Relaxed point defects in Ca2Ge7O16 (P-4b2)

Each is one defect in a periodic cell, named by the atoms that it adds and removes. Nearby atoms may have rearranged, and its site needn't be the most stable one. Unless it was free, the lattice is the bulk crystal's, which may come from another functional.

Mn in place of one Ca atom (Ca7Ge28MnO64, charge +2, atomic moments summing to 2.9 μB), loosely relaxed in r2SCAN:
100
Lattice="0 0 9.3027 11.3725 0 0 0 11.3725 0" pbc="T T T"
Ge 4.088 9.753 0.008
Ge 1.553 4.009 0.262
O 8.13 0.236 1.02
O 8.888 5.967 0.984
O 3.543 8.265 1.011
O 9.428 8.632 1.046
O 3.151 11.04 0.99
O 5.649 1.247 1.121
O 7.608 2.977 1.055
O 0.154 7.081 1.092
O 1.944 2.516 1.22
O 11.364 4.368 1.22
O 5.562 9.909 1.208
O 2.33 5.328 1.263
O 0.832 9.613 1.412
O 10.552 1.612 1.546
O 6.426 7.291 1.487
O 4.872 4.066 1.593
Ge 4.872 7.848 2.209
Ge 10.615 9.224 2.227
Ge 9.184 0.741 2.343
Ge 6.44 3.535 2.275
Ge 0.209 5.731 2.338
Ge 7.79 6.446 2.307
Ge 2.128 10.555 2.334
Ge 5.662 11.32 2.317
Ge 0.679 2.025 2.394
Ge 3.584 4.942 2.474
O 9.848 10.605 3.031
O 1.432 0.596 3.143
O 7.296 4.909 3.057
O 4.137 6.486 3.118
O 10.148 5.747 3.406
O 4.301 11.356 3.45
O 8.372 7.627 3.498
O 2.674 9.377 3.525
O 7.021 11.345 3.456
O 8.704 1.926 3.576
O 5.982 2.447 3.591
O 11.117 8.181 3.556
O 5.343 8.864 3.592
O 0.329 3.187 3.675
O 1.39 5.732 3.655
O 3.062 3.834 3.763
Ge 7.207 1.491 4.643
Ca 9.509 3.859 4.635
Ge 9.868 7.209 4.584
Ca 7.507 9.44 4.642
Ge 4.143 9.847 4.623
Ca 3.834 1.89 4.675
Ge 1.501 4.183 4.748
Ca 1.836 7.681 4.712
O 8.923 5.989 5.622
O 9.426 8.735 5.633
O 3.171 11.081 5.647
O 8.167 0.275 5.688
O 7.619 3.007 5.698
O 5.691 1.305 5.829
O 1.963 2.7 5.807
O 3.705 8.371 5.767
O 5.634 9.992 5.81
O 0.014 4.493 5.867
O 11.334 7.237 5.92
O 2.286 5.436 6.056
O 6.546 7.401 6.125
O 0.842 9.831 6.144
O 4.837 3.996 6.229
O 10.598 1.684 6.265
Ge 10.678 9.229 6.783
Ge 6.434 3.519 6.911
Ge 7.83 6.443 6.921
Ge 4.981 7.835 6.873
Ge 9.254 0.736 7.001
Ge 0.765 2.169 6.995
Ge 0.357 5.859 6.988
Ge 2.171 10.663 7.043
Ge 5.615 11.324 6.967
Ge 3.635 4.952 7.142
O 7.318 4.908 7.674
O 4.45 6.374 7.74
O 9.841 10.567 7.667
O 1.591 0.8 7.815
O 4.15 11.213 8.031
O 8.465 7.606 8.126
O 8.675 1.892 8.224
O 10.372 5.757 8.174
O 1.602 6.591 8.19
O 6.898 11.322 8.17
O 5.956 2.471 8.255
O 0.403 3.361 8.28
O 5.333 8.874 8.26
O 2.448 9.331 8.302
O 3.004 3.87 8.409
O 11.138 8.401 8.389
Ca 9.483 3.843 9.238
Mn 1.362 8.037 9.234
Ge 7.17 1.475 9.287
Ca 3.782 1.81 9.271
Ge 9.856 7.153 9.274
Ca 7.5 9.418 9.298

Mn in place of one Ca atom (Ca15Ge56MnO128, atomic moments summing to 4.8 μB), relaxed in r2SCAN:
200
Lattice="0 11.3725 -9.3027 11.3725 0 -9.3027 -11.3725 0 -9.3027" pbc="T T T"
Ge 2.136 10.638 -25.54
O -1.583 10.602 -24.82
O -0.306 8.173 -24.306
Ca 1.863 7.58 -23.259
O 3.735 8.349 -22.185
O -1.964 8.706 -22.194
O 3.19 11.06 -22.21
O 0.033 4.389 -22.07
O -0.022 7.066 -22.081
O -5.705 10.031 -22.095
O 5.668 10.024 -22.083
O 0.772 9.784 -21.743
Ge -0.748 9.224 -21.004
Ge 0.044 5.736 -20.914
Ge -3.549 6.441 -20.884
Ge 2.12 10.595 -20.876
Ge 5.659 11.365 -20.928
O 4.212 6.427 -20.178
O -1.587 10.586 -20.172
O -1.31 5.712 -19.773
O 4.296 11.325 -19.79
O 0.319 3.271 -19.652
O 1.376 5.801 -19.732
O -3.001 7.637 -19.688
O -0.268 8.187 -19.65
O -5.978 8.902 -19.65
O 2.591 9.365 -19.654
O 5.365 8.885 -19.648
Ca -1.857 3.817 -18.598
Ge 1.546 4.23 -18.604
Ge -1.491 7.222 -18.618
Mn 1.822 7.585 -18.591
Ca -3.807 9.499 -18.61
Ca 7.531 9.49 -18.603
Ge 4.111 9.816 -18.615
Ge -7.204 9.866 -18.609
O 2.5 5.442 -17.559
O -2.441 5.999 -17.565
O 3.649 8.303 -17.567
O -8.167 11.092 -17.57
O 3.187 11.069 -17.573
O 1.955 2.708 -17.537
O -3.746 3.02 -17.54
O 0.071 7.079 -17.461
O -7.628 8.362 -17.538
O -1.935 8.704 -17.532
O 9.417 8.712 -17.539
O 0.033 4.388 -17.437
O -5.696 10.038 -17.435
O 5.62 9.989 -17.429
O -0.78 1.616 -17.076
O 4.899 4.101 -17.059
O -4.892 7.282 -17.068
O 6.437 7.287 -17.075
O -10.592 9.792 -17.066
O 0.753 9.841 -17.065
Ge 4.894 7.834 -16.357
Ge -2.133 0.755 -16.251
Ge 0.753 2.164 -16.345
Ge -4.937 3.557 -16.335
Ge 0.036 5.736 -16.289
Ge -6.423 7.833 -16.341
Ge 10.623 9.237 -16.342
Ge -0.749 9.255 -16.329
Ge 5.666 11.354 -16.292
Ge -7.822 4.951 -16.237
Ge 3.55 4.951 -16.222
Ge -3.528 6.446 -16.241
Ge 7.797 6.44 -16.247
Ge 2.12 10.644 -16.229
O 1.589 0.8 -15.518
O -4.08 4.914 -15.519
O 7.26 4.911 -15.511
O -7.265 6.477 -15.51
O 4.111 6.47 -15.487
O -1.605 10.601 -15.497
O -1.317 5.721 -15.144
O 1.359 5.69 -15.118
O -7.034 11.365 -15.125
O -2.668 1.946 -15.047
O -5.391 2.488 -15.004
O 5.972 2.485 -14.992
O 0.298 3.216 -15
O 3.02 3.747 -15.026
O -3.009 7.645 -15.037
O 8.338 7.63 -15.043
O -0.283 8.18 -15.005
O -5.98 8.895 -15
O 5.361 8.896 -15.014
O -8.709 9.433 -15.04
O 2.651 9.442 -15.034
Ge -4.166 1.515 -13.972
Ca -7.562 1.891 -13.959
Ca 3.803 1.877 -13.951
Ca -1.869 3.821 -13.977
Ge -9.848 4.191 -13.951
Ge 1.521 4.175 -13.952
Ge -1.508 7.217 -13.961
Ge 9.839 7.207 -13.964
Ca 1.878 7.579 -13.951
Ca -3.812 9.502 -13.952
Ca 7.548 9.497 -13.972
Ge -7.211 9.852 -13.959
Ge 4.153 9.865 -13.96
Ge 7.198 1.524 -13.95
Ca 9.507 3.816 -13.934
O -3.205 0.288 -12.931
O -9.421 2.69 -12.878
O 1.942 2.67 -12.875
O -3.728 3.011 -12.895
O 7.623 3.023 -12.875
O -8.885 5.417 -12.906
O 2.481 5.4 -12.909
O -2.469 5.984 -12.929
O 8.884 5.982 -12.917
O 3.733 8.367 -12.877
O -1.939 8.715 -12.885
O 3.199 11.096 -12.916
O -5.67 1.343 -12.794
O 5.686 1.339 -12.777
O 0.009 4.35 -12.785
O -0.006 7.041 -12.781
O -0.786 1.59 -12.416
O -6.461 4.063 -12.441
O 4.903 4.108 -12.404
O -4.87 7.315 -12.433
O 6.465 7.283 -12.408
O 0.78 9.806 -12.403
Ge 0.742 2.131 -11.679
Ge -10.615 2.175 -11.668
Ge -4.928 3.539 -11.698
Ge 6.428 3.553 -11.672
Ge -6.414 7.827 -11.701
Ge 4.936 7.837 -11.682
Ge -0.746 9.244 -11.679
Ge -5.685 0.002 -11.638
Ge -2.142 0.743 -11.591
Ge 9.237 0.76 -11.581
Ge -7.785 4.944 -11.605
Ge 3.545 4.947 -11.574
Ge 0 5.693 -11.632
Ge -3.538 6.44 -11.597
Ge 2.137 10.649 -11.575
O 1.572 0.761 -10.855
O -4.092 4.907 -10.878
O -1.586 10.605 -10.853
O -9.782 0.809 -10.844
O 7.275 4.913 -10.848
O 4.098 6.478 -10.85
O -7.028 0.001 -10.481
O -4.343 0.012 -10.483
O 7.003 0.009 -10.473
O -1.345 5.704 -10.48
O 1.341 5.681 -10.475
O -2.668 1.944 -10.387
O 8.696 1.952 -10.379
O -5.389 2.487 -10.352
O 3.018 3.745 -10.375
O -8.349 3.78 -10.388
O -3.022 7.639 -10.388
O 2.666 9.444 -10.379
O 5.966 2.482 -10.344
O 0.294 3.203 -10.345
O -0.296 8.177 -10.344
Ge -4.167 1.52 -9.309
Ge 7.196 1.519 -9.307
Ca -7.563 1.896 -9.311
Ca 3.793 1.862 -9.312
Ca -1.878 3.813 -9.309
Ge 1.517 4.172 -9.304
Ge -1.525 7.212 -9.308
Ca 1.874 7.573 -9.306
O -3.206 0.298 -8.265
O 8.167 0.292 -8.275
O 2.479 5.402 -8.266
O -2.497 5.988 -8.271
O 1.943 2.676 -8.223
O -3.744 3.02 -8.231
O -5.678 1.35 -8.135
O 5.687 1.325 -8.142
O 0.009 4.35 -8.129
O -0.018 7.036 -8.133
O 4.907 4.107 -7.76
O -0.791 1.607 -7.747
Ge -5.691 0.008 -6.978
Ge 0.739 2.158 -7.022
Ge -4.945 3.545 -7.03
Ge -0.003 5.694 -6.976
Ge -2.148 0.759 -6.924
O 1.586 0.803 -6.193
O -4.349 0.018 -5.823
O 4.333 0 -5.826
O 7.018 0.007 -5.844
O -1.347 5.698 -5.824
O 1.343 5.694 -5.824
O -2.676 1.958 -5.722
O 0.293 3.224 -5.681
O 3.019 3.76 -5.727
O -3.2 0.303 -3.611
O -0.778 1.627 -3.086

Mn in place of one Ca atom (Ca7Ge28MnO64, charge +2, atomic moments summing to 2.9 μB), loosely relaxed in HSE06:
100
Lattice="0 0 9.3027 11.3725 0 0 0 11.3725 0" pbc="T T T"
Ge 4.09 9.752 0.016
Ge 1.559 3.99 0.268
O 8.139 0.251 1.023
O 8.891 5.976 0.989
O 3.562 8.274 1.019
O 9.437 8.63 1.035
O 3.158 11.033 1.001
O 5.661 1.244 1.133
O 7.606 2.976 1.061
O 0.162 7.072 1.069
O 1.941 2.508 1.224
O 0.003 4.37 1.219
O 2.346 5.303 1.249
O 5.569 9.924 1.205
O 0.826 9.619 1.423
O 6.427 7.298 1.495
O 10.556 1.62 1.568
O 4.872 4.053 1.617
Ge 4.875 7.847 2.21
Ge 10.611 9.229 2.219
Ge 9.187 0.748 2.346
Ge 6.442 3.529 2.278
Ge 0.197 5.73 2.333
Ge 7.785 6.446 2.304
Ge 2.128 10.551 2.335
Ge 5.662 11.319 2.326
Ge 0.684 2.02 2.405
Ge 3.582 4.94 2.474
O 7.294 4.91 3.039
O 9.845 10.607 3.01
O 1.433 0.589 3.137
O 4.139 6.482 3.105
O 10.15 5.752 3.408
O 8.362 7.624 3.495
O 11.097 8.179 3.541
O 2.668 9.388 3.536
O 7.014 11.346 3.466
O 4.307 11.354 3.46
O 8.703 1.921 3.58
O 5.995 2.449 3.598
O 1.387 5.723 3.635
O 5.335 8.87 3.583
O 0.34 3.183 3.679
O 3.068 3.844 3.773
Ge 7.209 1.492 4.65
Ca 9.509 3.859 4.643
Ge 9.855 7.219 4.572
Ca 7.499 9.442 4.644
Ge 4.143 9.843 4.627
Ca 3.842 1.891 4.683
Ge 1.506 4.185 4.749
Ca 1.843 7.67 4.696
O 8.92 6.006 5.622
O 9.425 8.738 5.627
O 8.176 0.289 5.695
O 7.614 3.005 5.705
O 3.177 11.066 5.661
O 5.693 1.295 5.834
O 1.96 2.704 5.807
O 3.713 8.359 5.754
O 5.633 9.993 5.813
O 0.02 4.501 5.867
O 11.33 7.237 5.895
O 2.288 5.422 6.053
O 6.535 7.4 6.142
O 0.837 9.835 6.15
O 10.604 1.69 6.286
O 4.839 3.989 6.251
Ge 10.674 9.239 6.769
Ge 6.435 3.519 6.917
Ge 7.824 6.448 6.918
Ge 4.969 7.828 6.878
Ge 9.258 0.743 7.005
Ge 0.773 2.172 6.997
Ge 0.321 5.875 6.974
Ge 2.167 10.661 7.043
Ge 5.615 11.319 6.97
Ge 3.626 4.943 7.142
O 7.321 4.912 7.655
O 4.429 6.368 7.728
O 9.844 10.57 7.651
O 1.597 0.799 7.801
O 4.165 11.212 8.044
O 8.461 7.603 8.125
O 8.679 1.887 8.23
O 10.362 5.761 8.17
O 1.582 6.618 8.151
O 6.9 11.327 8.167
O 5.972 2.473 8.26
O 0.416 3.351 8.287
O 5.319 8.873 8.256
O 2.435 9.341 8.31
O 3.002 3.866 8.41
O 11.13 8.381 8.365
Mn 1.345 8.041 9.215
Ge 7.176 1.477 9.292
Ca 3.801 1.806 9.284
Ca 9.492 3.837 9.25
Ge 9.844 7.153 9.269
Ca 7.496 9.426 9.297

Mn in place of one Ca atom (Ca7Ge28MnO64, charge +1, atomic moments summing to 3.9 μB), loosely relaxed in HSE06:
100
Lattice="0 0 9.3027 11.3725 0 0 0 11.3725 0" pbc="T T T"
Ge 1.586 4.282 0.008
Ge 4.084 9.776 0.032
Mn 1.463 8.03 0.055
Ca 7.477 9.411 0.054
O 8.164 0.249 1.045
O 8.916 6.007 1.039
O 3.539 8.282 1.05
O 3.154 11.049 1.015
O 5.68 1.237 1.141
O 1.949 2.712 1.052
O 7.639 2.952 1.064
O 0.046 4.436 1.146
O 2.504 5.407 1.122
O 0.151 7.093 1.112
O 9.453 8.671 1.056
O 5.552 9.925 1.233
O 10.566 1.705 1.508
O 6.445 7.33 1.53
O 0.814 9.691 1.498
O 4.925 4.02 1.562
Ge 0.748 2.192 2.238
Ge 4.865 7.83 2.231
Ge 9.259 0.779 2.319
Ge 6.467 3.509 2.272
Ge 0.134 5.728 2.33
Ge 7.796 6.454 2.339
Ge 10.619 9.241 2.263
Ge 5.652 11.325 2.348
Ge 3.605 4.911 2.386
Ge 2.122 10.628 2.374
O 1.483 0.76 3.03
O 7.302 4.9 3.037
O 9.89 10.654 3.032
O 4.208 6.416 3.091
O 10.123 5.735 3.44
O 1.406 5.725 3.534
O 8.36 7.625 3.543
O 6.989 11.31 3.5
O 4.287 11.357 3.472
O 8.716 1.898 3.575
O 6.023 2.43 3.595
O 0.339 3.251 3.588
O 3.055 3.755 3.612
O 11.08 8.175 3.584
O 5.296 8.857 3.609
O 2.613 9.432 3.577
Ge 7.23 1.457 4.65
Ca 9.534 3.816 4.629
Ge 9.861 7.197 4.622
Ge 4.111 9.844 4.648
Ca 3.86 1.909 4.683
Ge 1.558 4.188 4.664
Ca 1.846 7.606 4.715
Ca 7.49 9.416 4.705
O 8.896 5.981 5.646
O 8.187 0.255 5.706
O 1.958 2.678 5.731
O 7.657 2.964 5.713
O 9.439 8.705 5.694
O 3.166 11.072 5.688
O 5.713 1.277 5.833
O 0.05 4.429 5.808
O 2.487 5.398 5.756
O 3.692 8.37 5.776
O 5.611 9.984 5.842
O 11.338 7.106 5.896
O 10.606 1.664 6.228
O 4.913 3.976 6.168
O 6.539 7.395 6.182
O 0.835 9.764 6.189
Ge 0.774 2.182 6.944
Ge 6.461 3.495 6.905
Ge 4.96 7.831 6.89
Ge 10.668 9.213 6.856
Ge 9.285 0.734 6.997
Ge 3.636 4.921 7.002
Ge 0.118 5.722 7.011
Ge 7.835 6.436 6.973
Ge 5.618 11.322 6.992
Ge 2.146 10.641 7.055
O 7.28 4.904 7.674
O 4.352 6.367 7.677
O 9.876 10.585 7.691
O 1.555 0.784 7.767
O 10.105 5.723 8.133
O 4.18 11.238 8.074
O 8.697 1.867 8.227
O 5.996 2.446 8.249
O 0.368 3.337 8.22
O 3.052 3.803 8.243
O 1.401 5.893 8.229
O 8.404 7.63 8.179
O 6.91 11.301 8.185
O 11.145 8.246 8.323
O 5.3 8.854 8.292
O 2.473 9.328 8.325
Ge 7.196 1.457 9.293
Ca 3.802 1.877 9.299
Ca 9.539 3.778 9.301
Ge 9.843 7.184 9.276

Mn in place of one Ca atom (Ca7Ge28MnO64, atomic moments summing to 4.8 μB), relaxed in HSE06:
100
Lattice="0 0 9.3027 11.3725 0 0 0 11.3725 0" pbc="T T T"
Ca 3.823 1.883 0.013
Ca 9.545 3.777 0.025
Ge 1.562 4.228 0.005
Mn 1.811 7.581 0.014
Ca 7.502 9.436 0.032
O 8.182 0.275 1.042
O 8.923 5.994 1.05
O 3.651 8.296 1.033
O 3.181 11.062 1.044
O 1.964 2.711 1.077
O 7.633 2.984 1.068
O 2.521 5.427 1.05
O 0.06 7.062 1.143
O 9.424 8.686 1.064
O 5.701 1.274 1.161
O 0.053 4.39 1.179
O 5.595 9.959 1.207
O 10.58 1.668 1.548
O 6.475 7.332 1.523
O 0.748 9.817 1.538
O 4.902 4.04 1.556
Ge 4.915 7.854 2.227
Ge 0.756 2.189 2.263
Ge 6.446 3.525 2.268
Ge 0.043 5.737 2.328
Ge 7.809 6.45 2.34
Ge 10.614 9.234 2.257
Ge 5.66 11.33 2.338
Ge 9.254 0.758 2.354
Ge 3.58 4.944 2.372
Ge 2.097 10.64 2.367
O 7.257 4.919 3.043
O 1.557 0.802 3.066
O 4.188 6.45 3.071
O 9.817 10.613 3.072
O 4.327 0.001 3.495
O 1.375 5.706 3.488
O 10.074 5.694 3.482
O 7.005 11.342 3.487
O 8.711 1.921 3.574
O 6.01 2.464 3.606
O 0.326 3.227 3.62
O 3.04 3.769 3.588
O 8.345 7.613 3.563
O 11.059 8.159 3.583
O 5.335 8.887 3.601
O 2.635 9.448 3.566
Ge 7.219 1.482 4.644
Ge 9.845 7.192 4.635
Ge 4.129 9.86 4.647
Ca 3.843 1.905 4.673
Ca 9.543 3.791 4.672
Ge 1.544 4.196 4.656
Ca 1.847 7.597 4.668
Ca 7.516 9.449 4.68
O 8.186 0.279 5.693
O 1.961 2.688 5.731
O 7.648 2.984 5.719
O 2.5 5.404 5.716
O 8.889 5.976 5.681
O 3.717 8.357 5.728
O 9.42 8.692 5.707
O 3.176 11.062 5.708
O 5.714 1.306 5.833
O 0.051 4.392 5.837
O 11.348 7.055 5.832
O 5.636 10.009 5.835
O 10.59 1.661 6.221
O 4.905 4.008 6.176
O 6.51 7.355 6.183
O 0.778 9.769 6.177
Ge 0.768 2.168 6.932
Ge 6.448 3.505 6.91
Ge 4.95 7.843 6.892
Ge 10.627 9.211 6.897
Ge 9.26 0.748 7.008
Ge 3.605 4.924 7.001
Ge 0.049 5.727 6.998
Ge 7.818 6.436 7
Ge 2.109 10.606 7.037
Ge 5.653 11.345 6.994
O 1.552 0.771 7.738
O 7.241 4.91 7.696
O 4.249 6.41 7.69
O 9.831 10.599 7.707
O 10.072 5.688 8.141
O 4.286 11.329 8.124
O 8.703 1.91 8.227
O 3.041 3.778 8.23
O 1.377 5.79 8.178
O 8.365 7.607 8.217
O 6.986 11.337 8.153
O 5.998 2.459 8.258
O 0.35 3.26 8.256
O 11.08 8.175 8.253
O 5.336 8.882 8.264
O 2.578 9.382 8.26
Ge 7.208 1.479 9.3
Ge 9.871 7.201 9.287
Ge 4.093 9.818 9.298
